Relaxed crystal structures

CoNi2 (Immm), relaxed in OFR2:
{"group": "Immm", "cell": {"a": 2.438, "b": 7.332, "c": 3.494}, "sites": [["Co", "2a", 0, 0, 0], ["Ni", "4g", 0, 0.3342, 0]]}
